Relaxed surfaces of CrSbMn2O6 (R32)

Miller indices refer to the conventional cell with roughly a = 5.2 Å, c = 28.3 Å. A slab's termination, or an adsorbate's site, needn't be the most stable one. Unless it was free, the lattice is the bulk crystal's, which may come from another functional.

A (0001) slab (4 Cr, 8 Mn, 24 O and 4 Sb atoms, net moment 2 μB), relaxed in r2SCAN+U with the first 21 atoms held:
40
Lattice="5.2984 0 0 -2.6492 4.5885 0 0 0 32.1197" pbc="T T F"
Cr 2.649 1.53 11.483
O 1.576 0.085 12.499
O 4.437 1.323 12.499
O 1.934 3.181 12.499
Mn 0 3.059 13.149
Sb 0 0 13.708
O 0.881 1.533 14.744
O -1.762 3.059 14.744
O 0.881 4.585 14.744
Sb 2.649 1.53 15.78
Mn 0 3.059 16.339
O 1.788 0.207 16.989
O 4.226 1.445 16.989
O 1.934 2.937 16.989
Cr 0 0 18.005
Mn 2.649 1.53 18.771
O 3.85 0 19.344
O 0.724 1.254 19.344
O -1.925 3.334 19.344
Mn 0 3.059 19.916
Cr 0 0 20.682
Mn 0 0 7.65
O -0.858 1.724 8.076
O 1.585 2.983 8.076
O -0.727 4.47 8.076
Cr 2.649 1.53 8.925
Mn 0 3.059 9.098
O 3.292 0.095 10.187
O 1.085 1.69 10.187
O 3.57 2.803 10.187
Mn 0 0 10.733
O -0.753 1.637 21.715
O 1.608 3.118 21.715
O -0.855 4.422 21.715
Mn 2.649 1.53 22.568
Sb 0 3.059 22.862
O 0.813 1.593 23.992
O -1.676 3.088 23.992
O 0.863 4.496 23.992
Sb 0 0 24.868

A (10-14) slab (6 Cr, 12 Mn, 36 O and 6 Sb atoms), relaxed in r2SCAN+U:
60
Lattice="5.2984 0 0 0 11.048 0 0 0 24.4623" pbc="T T F"
O 0.754 5.288 7.345
O 1.735 2.365 7.477
Mn 2.588 4.61 7.527
O 1.7 8.015 7.467
Sb 2.377 9.926 7.502
O 0.591 10.85 7.464
Mn 0.046 1.562 7.849
Cr 0.076 7.016 7.893
O 4.323 3.177 8.385
O 3.86 5.883 8.481
O 4.196 8.452 8.515
O 3.743 0.679 8.555
Cr 0.082 4.789 9.108
Sb 2.694 2.195 9.196
Mn 2.678 7.516 9.191
Mn 5.173 10.038 9.33
O 0.96 6.62 9.538
O 1.958 9.663 9.536
O 1.908 3.97 9.565
O 0.939 1.392 9.819
O 3.59 2.207 11.018
O 4.652 4.919 11.042
O 3.294 7.802 11.092
O 4.421 10.59 11.168
Mn 5.248 7.174 11.263
Mn 2.709 4.386 11.38
Cr 2.594 9.63 11.478
Sb 0.031 1.281 11.575
O 1.588 0.191 12.141
O 0.933 2.983 12.231
O 1.146 8.507 12.231
O 1.587 5.774 12.321
Sb 0.031 4.685 12.887
Cr 2.594 7.383 12.984
Mn 2.708 1.58 13.083
Mn 5.248 9.84 13.2
O 4.42 6.423 13.294
O 4.652 1.047 13.421
O 3.59 3.759 13.444
O 3.294 9.212 13.371
O 0.939 4.574 14.644
O 1.907 1.996 14.898
O 1.957 7.351 14.926
O 0.959 10.393 14.925
Mn 5.172 6.977 15.133
Sb 2.694 3.771 15.267
Mn 2.678 9.498 15.272
Cr 0.081 1.177 15.355
O 3.744 5.287 15.907
O 4.195 8.563 15.948
O 3.859 0.083 15.982
O 4.323 2.789 16.077
Mn 0.046 4.404 16.613
Cr 0.075 9.998 16.57
Mn 2.587 1.356 16.937
O 1.735 3.601 16.986
O 0.59 6.165 16.999
Sb 2.375 7.088 16.961
O 1.698 8.999 16.997
O 0.753 0.678 17.119

A (01-12) slab (6 Cr, 12 Mn, 36 O and 6 Sb atoms), relaxed in r2SCAN+U:
60
Lattice="5.2984 0 0 0 9.6946 0 0 0 27.2163" pbc="T T F"
Sb 5.254 4.428 7.612
O 4.022 7.903 7.695
O 3.421 4.944 7.943
Mn 2.586 9.008 7.981
O 0.946 0.279 8.104
O 4.726 2.677 8.334
O 1.462 7.524 8.295
Cr 5.296 8.446 8.82
Mn 2.82 3.244 8.866
O 3.785 0.185 9.168
O 0.889 4.819 9.364
Mn 2.68 6.279 9.429
Cr 0.059 1.301 9.598
O 4.547 6.948 10.118
O 1.8 2.168 10.194
O 0.633 9.313 10.462
O 3.581 4.34 10.746
Mn 2.634 0.095 10.92
Sb 0.038 5.395 11.076
O 4.238 1.781 11.32
O 1.644 6.496 11.431
Sb 2.677 2.924 11.853
Mn 5.295 8.183 12
O 0.92 3.889 12.197
O 3.372 8.661 12.42
O 4.478 6.095 12.72
O 1.968 1.308 12.773
Mn 0.025 1.893 13.059
Cr 2.66 6.982 13.152
O 3.585 3.4 13.609
O 1.213 8.247 13.609
Cr 2.66 9.512 14.066
Mn 0.025 4.907 14.159
O 1.968 5.492 14.446
O 4.478 0.705 14.499
O 3.371 7.834 14.8
O 0.92 2.91 15.021
Mn 5.294 8.311 15.218
Sb 2.677 3.876 15.365
O 1.644 0.303 15.788
O 4.238 5.019 15.898
Sb 0.038 1.405 16.143
Mn 2.633 6.704 16.299
O 3.582 2.46 16.473
O 0.632 7.181 16.756
O 1.8 4.632 17.024
O 4.547 9.547 17.101
Cr 0.058 5.499 17.62
Mn 2.68 0.52 17.789
O 0.889 1.981 17.854
O 3.784 6.615 18.051
Mn 2.82 3.556 18.352
Cr 5.296 8.049 18.398
O 4.726 4.123 18.884
O 1.461 8.971 18.923
O 0.947 6.521 19.114
Mn 2.587 7.488 19.237
O 3.421 1.856 19.275
O 4.023 8.591 19.524
Sb 5.254 2.372 19.606

A (10-17) slab (8 Cr, 16 Mn, 48 O and 8 Sb atoms), relaxed in r2SCAN+U with the first 29 atoms held:
80
Lattice="5.2984 0 0 -2.6492 14.1159 0 0 0 26.6627" pbc="T T F"
O 3.53 6.67 11.335
Mn 2.649 12.777 11.274
Mn 2.649 4.473 11.551
O 1.934 10.549 11.708
O 1.201 0.195 11.836
O -0.715 3.957 11.965
Mn 0 10.032 12.121
O 0.881 7.836 12.337
Mn 0 1.728 12.399
O 3.373 1.146 12.654
O -1.073 11.68 12.68
Cr 0 13.438 12.852
Sb 2.649 7.157 13.121
O 1.788 5.366 13.175
O 3.537 8.993 13.331
Sb 2.649 10.828 13.542
O 1.788 12.62 13.487
Cr 0 4.547 13.811
O 0.724 2.724 14.009
O -1.073 6.305 13.983
Mn 2.649 2.142 14.264
O 0.881 10.15 14.326
Mn 0 7.953 14.541
O -0.715 14.029 14.698
O 3.85 3.675 14.827
O 1.934 7.437 14.955
Mn 2.649 13.513 15.112
O -1.768 11.316 15.327
Mn 2.649 5.208 15.389
Sb 2.682 0.068 7.114
O -0.81 12.453 7.28
O 1.799 13.568 7.803
Cr 2.783 11.705 7.94
O 3.39 9.903 7.979
O 0.384 3.183 8.33
Mn -0.075 9.218 8.331
Mn 0.081 1.178 8.565
O -0.76 7.155 8.753
O 1.211 10.783 8.782
O 2.029 0.538 8.937
Mn 2.717 6.387 9.192
Mn 0.034 12.303 9.42
O 1.605 8.135 9.597
O -1.897 11.732 9.717
O 3.399 4.473 9.806
Cr 2.655 9.888 9.806
Sb -0.078 3.696 10.085
O 4.428 1.824 10.269
O 0.918 5.528 10.339
Sb 0.016 7.337 10.529
O -0.832 9.162 10.496
Cr 2.669 1.083 10.828
O 0.72 13.344 11.002
O 1.559 2.897 11.058
O 4.224 0.979 15.536
O 0.683 4.685 15.734
Cr 0 2.765 15.852
O -0.852 8.831 16.143
Sb 0.015 10.648 16.144
O 0.927 12.46 16.341
O 1.787 2.053 16.421
Sb 2.584 0.199 16.552
Cr 2.659 8.065 16.791
O 3.53 6.244 16.858
O -1.874 13.516 16.86
O 1.59 9.804 17.056
Mn 0.022 5.422 17.405
Mn 2.717 11.585 17.48
O 4.563 3.327 17.72
O 1.193 7.038 17.719
O -0.768 10.81 17.907
O 3.312 0.762 18.209
Mn 2.694 2.579 18.304
Mn -0.085 8.641 18.256
O 1.799 4.408 18.645
Cr 2.818 6.222 18.607
O 3.336 8.057 18.622
O -0.694 5.593 19.108
O 1.372 2.011 19.415
Sb 0.155 3.517 19.606
